Relaxed point defects in SiC (P3m1)

Each is one defect in a periodic cell, named by the atoms that it adds and removes. Nearby atoms may have rearranged, and its site needn't be the most stable one. Unless it was free, the lattice is the bulk crystal's, which may come from another functional.

One interstitial Fe atom (C126FeSi126, charge +4), loosely relaxed in r2SCAN:
253
Lattice="9.2364 0 0 4.6182 7.9989 0 0 0 35.2431" pbc="T T T"
Si 7.704 2.661 0.017
Si 6.154 5.336 0.017
Si 9.238 5.331 0.015
Si 12.292 5.353 0.009
Si 10.788 7.963 0.02
Si 13.809 7.967 0.035
Si 4.736 2.75 0.111
Si 10.658 2.661 0.085
Si 7.618 7.882 0.094
C 6.154 0.001 1.895
C 4.636 2.677 1.938
C 7.7 2.666 1.894
C 10.771 2.669 1.917
C 3.077 5.329 1.888
C 6.158 5.335 1.894
C 9.236 5.333 1.891
C 7.694 7.991 1.921
C 13.85 7.996 1.903
Si 3.084 1.782 2.543
Si 7.701 4.447 2.542
Si 10.775 4.456 2.549
Si 6.178 1.775 2.559
Si 9.227 1.774 2.558
Si 4.623 4.465 2.559
Si 6.147 7.102 2.562
Si 9.246 7.103 2.552
Si 12.316 7.11 2.55
C 3.084 1.784 4.42
C 6.165 1.78 4.433
C 9.239 1.782 4.432
C 7.7 4.449 4.424
C 4.621 4.454 4.432
C 10.779 4.45 4.426
C 6.16 7.115 4.434
C 9.241 7.115 4.427
C 12.317 7.114 4.429
Si 3.081 0.004 5.061
Si 6.158 0.003 5.065
Si 9.237 0.003 5.066
Si 1.542 2.67 5.06
Si 4.621 2.671 5.06
Si 7.699 2.671 5.065
Si 6.161 5.335 5.065
Si 9.237 5.335 5.062
Si 12.314 5.335 5.065
C 3.073 0 6.938
C 4.613 2.666 6.938
C 7.692 2.666 6.942
C 10.77 2.666 6.938
C 6.152 5.332 6.942
C 9.23 5.332 6.94
C 12.308 5.333 6.942
C 10.77 7.997 6.942
C 13.848 7.998 6.943
Si 1.532 0.887 7.568
Si 4.61 0.887 7.569
Si 7.688 0.887 7.57
Si 3.071 3.552 7.568
Si 6.15 3.553 7.569
Si 9.229 3.553 7.569
Si 4.61 6.218 7.57
Si 7.689 6.22 7.569
Si 10.767 6.219 7.57
C 1.523 0.881 9.453
C 4.603 0.882 9.453
C 7.681 0.882 9.454
C 3.063 3.548 9.453
C 6.142 3.548 9.453
C 9.221 3.548 9.453
C 4.603 6.214 9.454
C 7.682 6.214 9.453
C 10.76 6.214 9.455
Si 3.06 1.769 10.075
Si 6.139 1.769 10.076
Si 9.218 1.769 10.076
Si 4.6 4.435 10.076
Si 7.679 4.435 10.076
Si 10.758 4.435 10.076
Si 6.14 7.101 10.076
Si 9.218 7.102 10.077
Si 12.297 7.101 10.076
C 3.059 1.766 11.964
C 6.138 1.766 11.964
C 9.216 1.766 11.964
C 4.598 4.432 11.964
C 7.677 4.432 11.964
C 10.756 4.432 11.964
C 6.138 7.098 11.964
C 9.217 7.098 11.965
C 12.295 7.098 11.964
Si 4.596 2.654 12.589
Si 7.675 2.654 12.589
Si 10.754 2.654 12.589
Si 6.135 5.32 12.589
Si 9.214 5.32 12.589
Si 12.293 5.32 12.589
Si 7.675 7.986 12.589
Si 10.753 7.987 12.589
Si 13.833 7.986 12.589
C 4.597 2.651 14.484
C 7.676 2.651 14.484
C 10.754 2.651 14.484
C 6.136 5.317 14.483
C 9.215 5.318 14.484
C 12.294 5.318 14.484
C 7.676 7.984 14.484
C 10.754 7.984 14.484
C 13.833 7.984 14.484
Si 3.056 1.762 15.105
Si 6.134 1.762 15.104
Si 9.213 1.762 15.104
Si 4.595 4.428 15.104
Si 7.674 4.428 15.104
Si 10.752 4.428 15.105
Si 6.134 7.094 15.104
Si 9.213 7.094 15.105
Si 12.292 7.094 15.105
C 3.071 1.772 16.993
C 6.15 1.772 16.992
C 9.229 1.772 16.992
C 4.611 4.438 16.992
C 7.689 4.438 16.992
C 10.768 4.438 16.992
C 6.15 7.104 16.992
C 9.229 7.104 16.993
C 12.308 7.104 16.992
Si 1.528 0.881 17.62
Si 4.607 0.881 17.619
Si 7.686 0.881 17.619
Si 3.068 3.547 17.619
Si 6.146 3.547 17.619
Si 9.225 3.547 17.619
Si 4.607 6.213 17.619
Si 7.686 6.213 17.619
Si 10.764 6.214 17.619
C 1.545 0.892 19.506
C 4.624 0.892 19.506
C 7.703 0.892 19.505
C 3.085 3.558 19.506
C 6.164 3.558 19.505
C 9.243 3.558 19.505
C 4.624 6.225 19.505
C 7.703 6.225 19.505
C 10.782 6.225 19.505
Si 0.003 0.002 20.132
Si 3.082 0.002 20.132
Si 6.161 0.002 20.131
Si 1.543 2.669 20.132
Si 4.622 2.669 20.132
Si 7.7 2.669 20.131
Si 3.082 5.335 20.131
Si 6.161 5.335 20.131
Si 9.24 5.335 20.132
C 0.016 0.011 22.018
C 3.095 0.011 22.018
C 6.173 0.011 22.017
C 1.556 2.677 22.018
C 4.634 2.677 22.018
C 7.713 2.677 22.017
C 3.095 5.343 22.017
C 6.174 5.343 22.017
C 9.253 5.343 22.017
Si 3.094 1.788 22.645
Si 6.173 1.788 22.645
Si 9.251 1.788 22.645
Si 4.634 4.455 22.644
Si 7.712 4.455 22.645
Si 10.791 4.455 22.645
Si 6.173 7.12 22.645
Si 9.251 7.121 22.645
Si 12.329 7.121 22.644
C 3.102 1.795 24.541
C 6.181 1.795 24.539
C 9.26 1.795 24.539
C 4.642 4.461 24.539
C 7.72 4.461 24.538
C 10.799 4.461 24.539
C 6.181 7.127 24.539
C 9.259 7.127 24.539
C 12.338 7.128 24.54
Si 0.02 0.015 25.152
Si 3.099 0.014 25.153
Si 6.176 0.015 25.153
Si 1.559 2.681 25.153
Si 4.639 2.681 25.153
Si 7.717 2.682 25.153
Si 3.099 5.347 25.152
Si 6.178 5.347 25.153
Si 9.256 5.347 25.154
C 0.015 0.012 27.045
C 3.095 0.012 27.05
C 6.174 0.013 27.049
C 1.556 2.679 27.049
C 4.635 2.679 27.049
C 7.714 2.678 27.048
C 3.095 5.346 27.048
C 6.174 5.345 27.048
C 9.253 5.345 27.049
Si 1.549 0.897 27.652
Si 4.63 0.899 27.654
Si 7.711 0.898 27.658
Si 3.092 3.566 27.653
Si 6.174 3.566 27.657
Si 9.249 3.565 27.66
Si 4.631 6.232 27.657
Si 7.71 6.229 27.659
Si 10.789 6.231 27.658
C 1.539 0.891 29.557
C 4.625 0.895 29.569
C 7.706 0.892 29.556
C 3.086 3.565 29.564
C 6.172 3.564 29.558
C 9.242 3.561 29.562
C 4.626 6.23 29.555
C 7.704 6.224 29.562
C 10.787 6.23 29.556
Si 3.067 1.78 30.133
Si 6.174 1.788 30.16
Si 9.235 1.783 30.17
Si 7.705 4.448 30.186
Si 4.635 4.454 30.16
Si 10.773 4.454 30.165
Si 6.162 7.108 30.17
Si 9.242 7.103 30.164
Si 12.323 7.114 30.178
C 3.117 1.809 32.05
C 6.194 1.788 32.073
C 9.234 1.783 32.081
C 7.707 4.446 32.095
C 4.65 4.466 32.071
C 10.77 4.458 32.08
C 6.164 7.101 32.081
C 9.247 7.093 32.079
C 12.32 7.11 32.09
Si 4.695 0.86 32.577
Si 3.099 3.642 32.595
Si 1.458 0.84 32.678
Si 7.706 0.883 32.713
Si 6.176 3.565 32.71
Si 9.245 3.558 32.714
Si 4.621 6.228 32.713
Si 7.703 6.222 32.714
Si 10.788 6.227 32.712
Fe 3.11 1.753 34.035
C 1.459 0.848 34.637
C 4.66 0.883 34.625
C 7.682 0.889 34.609
C 3.098 3.587 34.607
C 6.193 3.572 34.61
C 9.229 3.56 34.61
C 4.61 6.204 34.609
C 7.696 6.204 34.61
C 10.766 6.216 34.604

One interstitial Fe atom (C126FeSi126, atomic moments summing to 1.8 μB), loosely relaxed in r2SCAN:
253
Lattice="9.2364 0 0 4.6182 7.9989 0 0 0 35.2431" pbc="T T T"
C 0.002 0.001 1.868
C 3.083 0.002 1.868
C 6.158 0.002 1.869
C 1.543 2.668 1.867
C 4.62 2.667 1.873
C 7.698 2.668 1.868
C 3.08 5.332 1.869
C 6.159 5.333 1.869
C 9.238 5.334 1.867
Si 3.083 1.781 2.503
Si 6.161 1.781 2.503
Si 9.242 1.785 2.494
Si 4.622 4.447 2.502
Si 7.703 4.448 2.497
Si 10.778 4.447 2.499
Si 6.166 7.113 2.494
Si 9.24 7.112 2.5
Si 12.316 7.112 2.495
C 3.087 1.785 4.4
C 6.166 1.784 4.4
C 9.246 1.791 4.381
C 4.626 4.45 4.398
C 10.78 4.449 4.391
C 7.709 4.452 4.388
C 6.172 7.115 4.382
C 9.242 7.115 4.394
C 12.315 7.112 4.385
Si 0.004 0.005 4.983
Si 3.084 0.002 5.019
Si 6.158 0 5.018
Si 1.542 2.672 5.017
Si 4.623 2.67 5.03
Si 7.705 2.675 5.013
Si 6.169 5.336 5.009
Si 9.242 5.337 5.025
Si 12.313 5.333 5.013
C 13.811 7.979 6.804
C 3.088 0 6.911
C 6.138 -0.001 6.911
C 4.622 2.67 6.923
C 7.698 2.691 6.904
C 10.778 2.679 6.909
C 6.182 5.32 6.898
C 9.24 5.336 6.919
C 12.3 5.315 6.904
Si 1.607 0.932 7.547
Si 7.645 0.925 7.479
Si 4.623 6.15 7.456
Si 10.776 6.223 7.547
Si 4.615 0.893 7.559
Si 3.08 3.552 7.558
Si 6.159 3.555 7.552
Si 9.238 3.554 7.55
Si 7.697 6.226 7.55
Fe 4.622 7.973 8.793
C 4.627 0.898 9.449
C 3.091 3.565 9.449
C 6.159 3.562 9.441
C 9.241 3.571 9.44
C 7.715 6.219 9.441
C 10.759 6.213 9.439
C 7.637 0.94 9.484
C 1.638 0.953 9.501
C 4.631 6.152 9.479
Si 3.105 1.797 10.1
Si 6.149 1.795 10.082
Si 9.251 1.837 10.115
Si 4.626 4.433 10.084
Si 7.696 4.444 10.071
Si 10.783 4.439 10.073
Si 6.229 7.103 10.123
Si 9.236 7.121 10.073
Si 12.231 7.083 10.147
C 3.088 1.784 11.987
C 6.15 1.781 11.975
C 9.235 1.778 11.983
C 4.615 4.439 11.976
C 7.693 4.442 11.962
C 10.774 4.441 11.965
C 6.159 7.109 11.988
C 9.232 7.112 11.966
C 12.301 7.104 12.004
Si 3.079 0.005 12.608
Si 6.142 0.005 12.612
Si 1.542 2.664 12.606
Si 4.616 2.666 12.618
Si 7.688 2.664 12.603
Si 3.074 5.319 12.612
Si 6.152 5.325 12.605
Si 9.231 5.33 12.595
Si 13.848 7.995 12.601
C 4.611 2.662 14.507
C 7.687 2.661 14.497
C 10.768 2.66 14.499
C 6.15 5.325 14.498
C 9.227 5.326 14.492
C 12.306 5.322 14.502
C 7.689 7.994 14.5
C 10.763 7.995 14.502
C 13.845 7.992 14.496
Si 3.073 1.775 15.123
Si 6.152 1.775 15.124
Si 9.23 1.773 15.119
Si 4.613 4.44 15.125
Si 7.691 4.44 15.12
Si 10.768 4.439 15.121
Si 6.151 7.106 15.119
Si 9.229 7.106 15.121
Si 12.308 7.106 15.119
C 3.075 1.775 17.009
C 6.154 1.775 17.009
C 9.232 1.774 17.007
C 4.614 4.442 17.01
C 7.693 4.441 17.007
C 10.771 4.441 17.007
C 6.153 7.107 17.007
C 9.232 7.107 17.007
C 12.31 7.107 17.007
Si 1.537 0.888 17.631
Si 4.616 0.887 17.632
Si 7.694 0.887 17.632
Si 3.076 3.555 17.633
Si 6.156 3.554 17.633
Si 9.234 3.554 17.631
Si 4.615 6.221 17.632
Si 7.695 6.22 17.631
Si 10.773 6.22 17.632
C 1.541 0.89 19.518
C 4.619 0.89 19.519
C 7.699 0.89 19.519
C 3.08 3.557 19.52
C 6.159 3.557 19.519
C 9.237 3.556 19.518
C 4.619 6.223 19.519
C 7.698 6.223 19.518
C 10.777 6.223 19.519
Si 0.004 0.004 20.142
Si 3.082 0.003 20.142
Si 6.161 0.003 20.142
Si 1.543 2.67 20.142
Si 4.622 2.67 20.143
Si 7.7 2.67 20.142
Si 3.082 5.336 20.142
Si 6.161 5.336 20.142
Si 9.239 5.336 20.142
C 0.005 0.005 22.028
C 3.084 0.005 22.028
C 6.163 0.005 22.028
C 1.545 2.671 22.028
C 4.623 2.671 22.029
C 7.702 2.671 22.028
C 3.084 5.338 22.029
C 6.163 5.338 22.028
C 9.242 5.338 22.028
Si 3.086 1.784 22.658
Si 6.165 1.784 22.658
Si 9.244 1.784 22.658
Si 4.625 4.451 22.658
Si 7.704 4.45 22.657
Si 10.783 4.45 22.658
Si 6.165 7.117 22.658
Si 9.243 7.117 22.657
Si 12.323 7.117 22.657
C 9.244 1.785 24.55
C 7.705 4.451 24.55
C 10.784 4.451 24.55
C 6.165 7.117 24.55
C 9.244 7.117 24.55
C 12.323 7.117 24.55
C 3.086 1.785 24.55
C 6.165 1.785 24.55
C 4.626 4.451 24.55
Si 0.005 0.004 25.173
Si 3.084 0.004 25.173
Si 6.163 0.005 25.173
Si 1.544 2.671 25.173
Si 4.623 2.671 25.173
Si 7.702 2.671 25.173
Si 3.084 5.337 25.173
Si 6.162 5.337 25.173
Si 9.241 5.337 25.173
C 0.001 0.001 27.059
C 3.08 0.001 27.059
C 6.159 0.001 27.059
C 1.541 2.668 27.059
C 4.619 2.668 27.06
C 7.698 2.668 27.059
C 3.08 5.334 27.06
C 6.159 5.333 27.059
C 9.238 5.334 27.059
Si 1.538 0.887 27.684
Si 4.617 0.887 27.684
Si 7.696 0.887 27.684
Si 3.077 3.554 27.685
Si 6.156 3.554 27.685
Si 9.235 3.554 27.684
Si 4.617 6.22 27.684
Si 7.695 6.22 27.684
Si 10.774 6.22 27.684
C 1.536 0.885 29.569
C 4.615 0.885 29.57
C 7.693 0.885 29.57
C 3.075 3.551 29.57
C 6.154 3.551 29.57
C 9.233 3.551 29.57
C 4.615 6.217 29.57
C 7.693 6.217 29.57
C 10.772 6.217 29.57
Si 3.073 1.771 30.2
Si 6.152 1.771 30.2
Si 9.231 1.771 30.2
Si 4.612 4.438 30.2
Si 7.691 4.438 30.2
Si 10.77 4.438 30.2
Si 6.152 7.104 30.2
Si 9.23 7.104 30.2
Si 12.309 7.104 30.2
C 3.071 1.769 32.091
C 6.15 1.77 32.091
C 9.228 1.769 32.091
C 4.61 4.435 32.091
C 7.689 4.436 32.092
C 10.768 4.436 32.092
C 6.149 7.102 32.091
C 9.228 7.102 32.092
C 12.308 7.102 32.091
Si 1.534 0.883 32.715
Si 4.613 0.883 32.715
Si 7.692 0.883 32.715
Si 3.074 3.549 32.715
Si 6.152 3.549 32.716
Si 9.231 3.549 32.715
Si 4.613 6.215 32.715
Si 7.692 6.216 32.715
Si 10.771 6.216 32.715
C 1.536 0.885 34.601
C 4.615 0.886 34.601
C 7.693 0.885 34.601
C 3.076 3.551 34.601
C 6.154 3.551 34.601
C 9.233 3.551 34.601
C 4.615 6.217 34.601
C 7.693 6.218 34.601
C 10.773 6.218 34.601
Si 3.079 -0.001 35.226
Si 1.54 2.665 35.225
Si 4.617 2.665 35.228
Si 7.695 2.665 35.226
Si 3.078 5.33 35.226
Si 6.157 5.331 35.226
Si 9.236 5.332 35.225
Si 4.617 7.997 35.225
Si 10.774 7.998 35.226

One interstitial Fe atom (C126FeSi126, charge -2), loosely relaxed in r2SCAN:
253
Lattice="9.2364 0 0 4.6182 7.9989 0 0 0 35.2431" pbc="T T T"
Si 0.002 -0.001 0.001
Si 6.158 0 -0.003
Si 7.697 2.667 -0.003
Si 3.08 5.331 -0.001
Si 6.16 5.33 -0.003
C 0.003 0 1.873
C 6.162 0.001 1.87
C 4.626 2.67 1.857
C 7.7 2.669 1.871
C 10.773 2.671 1.857
C 3.084 5.335 1.871
C 6.163 5.332 1.871
C 9.239 5.333 1.869
C 7.701 7.992 1.856
Si 3.084 1.78 2.504
Si 6.162 1.781 2.518
Si 9.243 1.781 2.517
Si 4.624 4.446 2.52
Si 7.704 4.448 2.525
Si 10.783 4.448 2.518
Si 6.165 7.113 2.519
Si 9.244 7.114 2.518
Si 12.321 7.114 2.528
C 3.088 1.788 4.297
C 6.178 1.785 4.399
C 9.239 1.785 4.398
C 4.634 4.463 4.401
C 7.71 4.451 4.414
C 10.784 4.465 4.397
C 6.163 7.108 4.399
C 9.259 7.108 4.396
C 12.33 7.119 4.412
Si 0.021 0.013 5.047
Si 6.159 0.012 5.044
Si 4.652 2.689 5.026
Si 10.758 2.692 5.021
Si 3.088 5.329 5.045
Si 7.71 7.966 5.023
Si 7.706 2.67 5.054
Si 6.168 5.338 5.056
Si 9.247 5.339 5.053
Fe 3.088 1.773 6.348
C 7.709 2.676 6.939
C 6.173 5.333 6.941
C 9.238 5.331 6.938
C 12.324 5.35 6.929
C 4.617 7.997 6.931
C 10.796 7.996 6.928
C 4.722 2.734 6.976
C 10.691 2.737 6.96
C 7.714 7.881 6.954
Si 7.703 0.897 7.546
Si 4.632 6.219 7.548
Si 10.775 6.219 7.545
Si 1.512 0.874 7.592
Si 4.662 0.874 7.588
Si 3.092 3.597 7.589
Si 6.174 3.56 7.565
Si 9.237 3.563 7.563
Si 7.705 6.213 7.564
C 7.703 0.89 9.448
C 10.778 6.218 9.446
C 1.537 0.884 9.477
C 4.627 0.883 9.473
C 3.082 3.561 9.474
C 6.174 3.56 9.471
C 9.229 3.56 9.47
C 4.623 6.22 9.45
C 7.701 6.206 9.471
Si 3.081 1.775 10.048
Si 6.162 1.779 10.065
Si 9.235 1.781 10.071
Si 4.627 4.439 10.067
Si 7.698 4.439 10.092
Si 10.771 4.439 10.069
Si 6.163 7.101 10.069
Si 9.234 7.102 10.067
Si 12.315 7.107 10.058
C 3.076 1.77 11.963
C 6.158 1.771 11.969
C 9.231 1.77 11.975
C 4.618 4.438 11.971
C 7.695 4.437 11.988
C 10.771 4.439 11.973
C 6.154 7.1 11.973
C 9.234 7.099 11.971
C 12.312 7.103 11.963
Si 1.536 2.656 12.585
Si 4.613 2.656 12.582
Si 7.692 2.657 12.593
Si 3.075 5.323 12.585
Si 6.152 5.323 12.594
Si 9.231 5.323 12.594
Si 4.614 7.989 12.586
Si 7.692 7.991 12.584
Si 10.77 7.99 12.582
C 4.609 2.652 14.489
C 7.688 2.652 14.496
C 10.766 2.652 14.492
C 6.148 5.319 14.497
C 9.228 5.319 14.497
C 12.305 5.319 14.491
C 7.688 7.985 14.491
C 10.767 7.984 14.488
C 13.845 7.984 14.492
Si 3.072 1.766 15.104
Si 6.15 1.765 15.103
Si 9.23 1.765 15.106
Si 4.611 4.432 15.104
Si 7.691 4.432 15.107
Si 10.769 4.432 15.107
Si 6.151 7.099 15.105
Si 9.23 7.099 15.105
Si 12.307 7.099 15.104
C 3.074 1.768 17.001
C 6.152 1.768 16.999
C 9.232 1.768 17.002
C 4.613 4.434 17
C 7.692 4.435 17.002
C 10.772 4.434 17.003
C 6.153 7.101 17.001
C 9.231 7.101 17
C 12.311 7.101 17
Si 1.537 0.882 17.62
Si 4.616 0.882 17.618
Si 7.694 0.882 17.618
Si 3.077 3.548 17.619
Si 6.155 3.548 17.618
Si 9.233 3.548 17.619
Si 4.616 6.214 17.619
Si 7.694 6.215 17.619
Si 10.773 6.215 17.618
C 1.541 0.887 19.514
C 4.618 0.887 19.512
C 7.698 0.887 19.511
C 3.08 3.553 19.513
C 6.158 3.554 19.512
C 9.237 3.553 19.513
C 4.619 6.22 19.512
C 7.697 6.22 19.513
C 10.777 6.22 19.511
Si 0.003 0.001 20.131
Si 3.082 0.001 20.132
Si 6.16 0.001 20.129
Si 1.542 2.667 20.132
Si 4.621 2.667 20.131
Si 7.7 2.667 20.13
Si 3.082 5.334 20.13
Si 6.161 5.333 20.131
Si 9.239 5.334 20.13
C 0.005 0.006 22.023
C 3.083 0.006 22.023
C 6.162 0.006 22.021
C 1.544 2.672 22.023
C 4.623 2.673 22.023
C 7.702 2.672 22.022
C 3.083 5.339 22.022
C 6.162 5.339 22.023
C 9.241 5.339 22.022
Si 3.086 1.787 22.649
Si 6.164 1.787 22.648
Si 9.243 1.787 22.649
Si 4.625 4.453 22.649
Si 7.704 4.453 22.648
Si 10.782 4.453 22.648
Si 6.164 7.119 22.649
Si 9.243 7.119 22.648
Si 12.322 7.12 22.648
C 3.086 1.793 24.544
C 6.165 1.793 24.543
C 9.244 1.792 24.544
C 4.626 4.459 24.544
C 7.705 4.459 24.543
C 10.784 4.459 24.544
C 6.165 7.125 24.544
C 9.244 7.125 24.543
C 12.323 7.125 24.543
Si 3.084 0.012 25.168
Si 6.163 0.012 25.167
Si 9.241 0.012 25.168
Si 4.623 2.678 25.167
Si 7.702 2.678 25.167
Si 10.781 2.678 25.167
Si 6.162 5.344 25.167
Si 9.241 5.344 25.167
Si 12.32 5.344 25.168
C 3.08 0.005 27.053
C 6.159 0.005 27.053
C 9.238 0.005 27.053
C 4.619 2.671 27.053
C 7.699 2.671 27.052
C 10.777 2.671 27.053
C 6.158 5.338 27.053
C 9.238 5.338 27.052
C 12.317 5.338 27.053
Si 1.538 0.891 27.683
Si 4.617 0.891 27.682
Si 7.696 0.891 27.682
Si 3.077 3.557 27.683
Si 6.156 3.557 27.681
Si 9.235 3.557 27.681
Si 4.617 6.224 27.683
Si 7.696 6.224 27.681
Si 10.775 6.224 27.682
C 1.536 0.887 29.564
C 4.615 0.887 29.563
C 7.694 0.887 29.563
C 3.076 3.553 29.564
C 6.154 3.553 29.561
C 9.234 3.553 29.562
C 4.615 6.22 29.565
C 7.694 6.22 29.562
C 10.773 6.22 29.563
Si 3.074 1.773 30.203
Si 6.152 1.773 30.201
Si 9.231 1.774 30.202
Si 4.613 4.44 30.202
Si 7.691 4.439 30.198
Si 10.77 4.44 30.202
Si 6.152 7.106 30.202
Si 9.231 7.106 30.201
Si 12.31 7.106 30.203
C 3.072 1.77 32.087
C 6.151 1.769 32.084
C 9.229 1.77 32.085
C 4.611 4.436 32.086
C 7.689 4.436 32.079
C 10.769 4.436 32.086
C 6.15 7.102 32.086
C 9.229 7.103 32.085
C 12.308 7.102 32.089
Si 1.535 0.883 32.724
Si 4.615 0.884 32.723
Si 7.693 0.884 32.724
Si 3.075 3.55 32.725
Si 6.155 3.55 32.72
Si 9.23 3.551 32.72
Si 4.615 6.215 32.725
Si 7.693 6.214 32.72
Si 10.771 6.216 32.724
C 1.537 0.885 34.597
C 4.616 0.884 34.597
C 7.696 0.885 34.599
C 3.076 3.552 34.598
C 6.158 3.553 34.592
C 9.231 3.553 34.591
C 4.617 6.218 34.601
C 7.695 6.214 34.592
C 10.774 6.218 34.599
Si 4.623 2.667 35.236
Si 10.772 2.667 35.236
Si 9.235 5.33 35.238
Si 7.697 7.993 35.236
